Hexagonal Na4SrCS from first principles

The formula and the starting structure were drawn at random, so another structure may well be more stable.

Method
PBEsol: plane-wave DFT (VASP), gave the structure
SevenNet-l3i5: machine-learned potential, relaxed for itself

Computing times, on virtual CPUs of a shared server
Method | k-points | One run
PBEsol (VASP) | 9×9×4 | 2.3 min on 1 CPU
LAK (VASP) | 9×9×4 | 6.5 min on 1 CPU
SevenNet-l3i5 | n/a | under 1 s on 1 CPU
One run is the wall time to compute the 7-atom cell from scratch, at fixed geometry with those k-points, plus any analysis of its bands, orbitals and charges, which differs between methods.

A machine-learned potential finds that this structure, once disturbed, distorts and gains at least 104 meV per atom. The density of states is a broadened average over interpolated bands, and can be 20% or more from the value at the Fermi level itself. The formation energy's elemental references include diamond-cubic C and the S8 molecule.

Structure
data_Na4SrCS
_symmetry_space_group_name_H-M 'P-6m2'
_symmetry_Int_Tables_number 187
_cell_length_a 4.708
_cell_length_b 4.708
_cell_length_c 8.492
_cell_angle_alpha 90
_cell_angle_beta 90
_cell_angle_gamma 120
loop_
_atom_site_label
_atom_site_fract_x
_atom_site_fract_y
_atom_site_fract_z
C1 0.6667 0.3333 0.5
Na1 0.6667 0.3333 0.1605
Na2 0.3333 0.6667 0.3158
S1 0.3333 0.6667 0
Sr1 0 0 0.5

Properties
Method | Formation energy (eV/atom) | Volume per atom (Å³) | Density of states at E_F (states/eV per atom)
PBEsol | 0.106 | 23.29 | 0.19
SevenNet-l3i5 | 0.040 | 23.23 | n/a

It has no band gap in PBEsol.

Stability
At 0 K, SevenNet-l3i5 finds it unstable against strain. In PBEsol it is unstable against its elements.